Relaxed structures: Pm-3m Na3OCl(100) on R-3m NaScO2(10-14)

2 cells of Na3OCl(100) on 2 of NaScO2(10-14), with [01-1] along [1-210]; the film is strained by +3.3% and +0.7% in the plane and −0.6% along its normal. The learned potential PET-MAD placed the film on the substrate, for up to three pairs of terminations. DFT then relaxed up to 6 Å on each side of the interface, with the rest of the substrate held and the rest of the film rigid, and the same atoms of each slab alone.

The interface (10 Cl, 46 Na, 42 O and 16 Sc atoms), relaxed in r2SCAN+rVV10:
114
Lattice="6.31 0 0 0 6.4756 0 0 0 51.2" pbc="T T F"
Na 1.578 2.211 6.602
Na 4.733 2.211 6.602
O 3.153 4.053 6.638
O 6.308 4.053 6.638
Sc 1.576 5.35 6.832
Sc 4.731 5.35 6.832
O 0.001 0.351 6.86
O 3.156 0.351 6.86
O 1.577 5.541 8.857
O 4.732 5.541 8.857
Sc 3.154 0.523 8.951
Sc 6.309 0.523 8.951
Na 3.154 3.714 8.989
Na 6.309 3.714 8.989
O 1.578 1.916 9.109
O 4.733 1.916 9.109
O 0 0.598 11.094
O 3.155 0.598 11.094
Sc 1.577 2.028 11.222
Sc 4.732 2.028 11.222
Na 1.577 5.265 11.222
Na 4.732 5.265 11.222
O 0 3.458 11.351
O 3.155 3.458 11.351
O 1.577 2.135 13.352
O 4.732 2.135 13.352
Na 0 0.327 13.481
Na 3.155 0.327 13.481
Sc 0 3.565 13.481
Sc 3.155 3.565 13.481
O 1.577 4.995 13.61
O 4.732 4.995 13.61
O 0 3.672 15.611
O 3.155 3.672 15.611
Na 1.577 1.864 15.74
Na 4.732 1.864 15.74
Sc 1.577 5.102 15.74
Sc 4.732 5.102 15.74
O 0 0.056 15.869
O 3.155 0.056 15.869
O 1.577 5.209 17.87
O 4.732 5.209 17.87
Sc 0 0.161 18.01
Sc 3.155 0.162 17.981
Na 0 3.39 17.982
Na 3.155 3.39 18.002
O 1.582 1.577 18.134
O 4.729 1.577 18.134
O 0.001 0.275 20.118
O 3.156 0.259 20.119
Na 1.608 4.928 20.227
Na 4.704 4.929 20.227
Sc 1.604 1.68 20.266
Sc 4.708 1.68 20.266
O 0.001 3.133 20.321
O 3.156 3.083 20.39
Sc 0.001 3.327 22.286
O 1.546 1.824 22.405
O 4.766 1.824 22.405
Na 3.156 6.405 22.385
O 1.562 4.622 22.596
O 4.75 4.622 22.596
Na 0.001 6.46 22.642
Sc 3.156 3.265 22.669
Na 1.543 1.562 24.772
Na 4.774 1.567 24.776
O 3.156 3.171 24.756
Na 1.544 4.869 24.88
Na 4.764 4.874 24.881
O 0.001 0.003 24.97
Cl 0.008 3.233 27.021
Na 3.148 3.186 27.023
Cl 3.152 6.408 27.032
Na 0.015 0.007 27.102
Na 1.58 1.589 29.273
Na 4.734 1.589 29.273
O 3.157 3.208 29.273
Na 1.58 4.826 29.273
Na 4.734 4.826 29.273
O 0.002 6.445 29.273
Cl 0.002 3.208 31.477
Na 3.157 3.208 31.477
Na 0.002 6.445 31.477
Cl 3.157 6.445 31.477
Na 1.58 1.589 33.68
Na 4.734 1.589 33.68
O 3.157 3.208 33.68
Na 1.58 4.826 33.68
Na 4.734 4.826 33.68
O 0.002 6.445 33.68
Cl 0.002 3.208 35.883
Na 3.157 3.208 35.883
Na 0.002 6.445 35.883
Cl 3.157 6.445 35.883
Na 1.58 1.589 38.086
Na 4.734 1.589 38.086
O 3.157 3.208 38.086
Na 1.58 4.826 38.086
Na 4.734 4.826 38.086
O 0.002 6.445 38.086
Cl 0.003 3.22 40.273
Na 3.152 3.198 40.284
Na 6.307 6.435 40.284
Cl 3.158 6.457 40.273
Na 1.585 1.584 42.466
Na 4.728 1.577 42.461
O 3.16 3.204 42.489
Na 1.573 4.814 42.461
Na 4.739 4.822 42.466
O 0.005 6.442 42.489
Cl 0.004 3.206 44.52
Cl 3.159 6.444 44.52
Na 3.161 3.203 44.649
Na 0.006 6.441 44.649

The strained slab of Pm-3m Na3OCl(100) alone (10 Cl, 30 Na and 10 O atoms), relaxed in r2SCAN+rVV10:
50
Lattice="6.31 0 0 0 6.4756 0 0 0 33.6" pbc="T T F"
Na 1.616 1.557 6.882
Na 4.761 1.625 6.915
O 3.152 3.213 6.936
Na 1.542 4.798 6.926
Na 4.705 4.861 6.927
O 6.307 6.447 6.937
Na 0.016 0.011 9.138
Cl 3.14 0.015 9.082
Cl 0.016 3.18 9.094
Na 3.128 3.174 9.138
Na 1.58 1.595 11.342
Na 4.735 1.595 11.342
O 3.158 3.214 11.342
Na 1.58 4.833 11.342
Na 4.735 4.833 11.342
O 0.003 6.452 11.342
Cl 0.003 3.214 13.545
Na 3.158 3.214 13.545
Na 0.003 6.452 13.545
Cl 3.158 6.452 13.545
Na 1.58 1.595 15.748
Na 4.735 1.595 15.748
O 3.158 3.214 15.748
Na 1.58 4.833 15.748
Na 4.735 4.833 15.748
O 0.003 6.452 15.748
Cl 0.003 3.214 17.952
Na 3.158 3.214 17.952
Na 0.003 6.452 17.952
Cl 3.158 6.452 17.952
Na 1.58 1.595 20.155
Na 4.735 1.595 20.155
O 3.158 3.214 20.155
Na 1.58 4.833 20.155
Na 4.735 4.833 20.155
O 0.003 6.452 20.155
Cl 0.004 3.226 22.341
Cl 3.159 6.464 22.341
Na 3.153 3.204 22.352
Na 6.308 6.442 22.352
Na 1.585 1.591 24.535
Na 4.729 1.583 24.529
Na 1.573 4.821 24.529
Na 4.74 4.829 24.535
O 3.161 3.211 24.558
O 0.006 6.449 24.558
Cl 0.004 3.213 26.589
Cl 3.159 6.45 26.589
Na 3.161 3.21 26.718
Na 0.007 6.448 26.718

The interface (10 Cl, 46 Na, 42 O and 16 Sc atoms), relaxed in r2SCAN+rVV10:
114
Lattice="6.31 0 0 0 6.4756 0 0 0 51.84" pbc="T T F"
Na 1.578 2.211 6.804
Na 4.733 2.211 6.804
O 3.153 4.053 6.84
O 6.308 4.053 6.84
Sc 1.576 5.35 7.034
Sc 4.731 5.35 7.034
O 0.001 0.351 7.062
O 3.156 0.351 7.062
O 1.577 5.541 9.059
O 4.732 5.541 9.059
Sc 3.154 0.523 9.153
Sc 6.309 0.523 9.153
Na 3.154 3.714 9.191
Na 6.309 3.714 9.191
O 1.578 1.916 9.311
O 4.733 1.916 9.311
O 0 0.598 11.296
O 3.155 0.598 11.296
Sc 1.577 2.028 11.424
Sc 4.732 2.028 11.424
Na 1.577 5.265 11.424
Na 4.732 5.265 11.424
O 0 3.458 11.553
O 3.155 3.458 11.553
O 1.577 2.135 13.554
O 4.732 2.135 13.554
Na 0 0.327 13.683
Na 3.155 0.327 13.683
Sc 0 3.565 13.683
Sc 3.155 3.565 13.683
O 1.577 4.995 13.811
O 4.732 4.995 13.811
O 0 3.672 15.813
O 3.155 3.672 15.813
Na 1.577 1.864 15.942
Na 4.732 1.864 15.942
Sc 1.577 5.102 15.942
Sc 4.732 5.102 15.942
O 0 0.056 16.07
O 3.155 0.056 16.07
O 1.577 5.209 18.072
O 4.732 5.209 18.072
Sc 0.001 0.163 18.192
Sc 3.154 0.161 18.2
Na 0.003 3.389 18.206
Na 3.153 3.392 18.196
O 1.577 1.573 18.32
O 4.735 1.581 18.349
O 3.165 0.263 20.319
O 6.301 0.263 20.326
Na 4.754 4.93 20.417
Sc 1.575 1.663 20.47
Sc 4.735 1.66 20.476
O 3.159 3.134 20.545
Na 1.556 4.951 20.453
O 0 3.092 20.602
O 1.624 1.82 22.502
Sc 3.152 3.334 22.547
O 4.69 1.828 22.654
Sc 0.01 3.253 22.683
O 4.764 4.573 22.701
Na 6.254 6.461 22.748
Na 3.179 6.44 22.842
O 1.561 4.628 22.897
Na 4.249 1.975 25.283
Na 1.187 5.201 25.262
Cl 0.613 2.469 25.407
Cl 3.912 5.737 25.582
Na 5.512 3.979 27.412
O 0.849 5.532 27.444
Na 2.393 0.7 27.483
Na 5.581 0.66 27.51
O 3.982 2.309 27.451
Na 2.429 3.91 27.566
Cl 0.845 2.287 29.671
Na 4.03 2.263 29.665
Na 0.845 5.517 29.664
Cl 4.002 5.552 29.699
Na 2.429 0.671 31.873
Na 5.584 0.671 31.873
O 4.006 2.29 31.873
Na 2.429 3.909 31.873
Na 5.584 3.909 31.873
O 0.851 5.527 31.873
Cl 0.851 2.29 34.077
Na 4.006 2.29 34.077
Na 0.851 5.527 34.077
Cl 4.006 5.527 34.077
Na 2.429 0.671 36.28
Na 5.584 0.671 36.28
O 4.006 2.29 36.28
Na 2.429 3.909 36.28
Na 5.584 3.909 36.28
O 0.851 5.527 36.28
Cl 0.851 2.29 38.483
Na 4.006 2.29 38.483
Na 0.851 5.527 38.483
Cl 4.006 5.527 38.483
Na 2.429 0.671 40.687
Na 5.584 0.671 40.687
O 4.006 2.29 40.687
Na 2.429 3.909 40.687
Na 5.584 3.909 40.687
O 0.851 5.527 40.687
Cl 0.847 2.294 42.934
Na 3.999 2.283 42.887
Na 0.844 5.521 42.887
Cl 4.002 5.532 42.934
Na 2.43 0.666 45.104
Na 5.584 0.668 45.104
O 4.004 2.287 45.082
Na 2.429 3.906 45.104
Na 5.585 3.904 45.104
O 0.849 5.525 45.082

The strained slab of Pm-3m Na3OCl(100) alone (10 Cl, 30 Na and 10 O atoms), relaxed in r2SCAN+rVV10:
50
Lattice="6.31 0 0 0 6.4756 0 0 0 33.6" pbc="T T F"
Na 4.189 2.575 6.917
Na 0.649 5.231 6.913
Cl 0.781 2.416 7.032
Cl 4.069 5.399 7.032
Na 2.411 0.683 8.88
Na 5.56 0.654 9.047
O 4.003 2.29 9.057
Na 2.431 3.922 9.103
O 0.846 5.532 9.056
Na 5.59 3.905 9.29
Na 3.919 2.183 11.259
Cl 0.855 2.288 11.285
Na 0.925 5.633 11.259
Cl 3.992 5.558 11.273
Na 2.426 0.682 13.456
Na 5.581 0.682 13.456
O 4.003 2.301 13.456
Na 2.426 3.92 13.456
Na 5.581 3.92 13.456
O 0.848 5.539 13.456
Cl 0.848 2.301 15.659
Na 4.003 2.301 15.659
Na 0.848 5.539 15.659
Cl 4.003 5.539 15.659
Na 2.426 0.682 17.863
Na 5.581 0.682 17.863
O 4.003 2.301 17.863
Na 2.426 3.92 17.863
Na 5.581 3.92 17.863
O 0.848 5.539 17.863
Cl 0.848 2.301 20.066
Na 4.003 2.301 20.066
Na 0.848 5.539 20.066
Cl 4.003 5.539 20.066
Na 2.426 0.682 22.269
Na 5.581 0.682 22.269
O 4.003 2.301 22.269
Na 2.426 3.92 22.269
Na 5.581 3.92 22.269
O 0.848 5.539 22.269
Cl 0.844 2.306 24.516
Na 3.996 2.295 24.469
Na 0.841 5.532 24.469
Cl 3.999 5.543 24.516
Na 2.428 0.678 26.687
Na 5.582 0.68 26.687
O 4.001 2.299 26.665
Na 2.427 3.917 26.687
Na 5.583 3.915 26.687
O 0.846 5.537 26.665
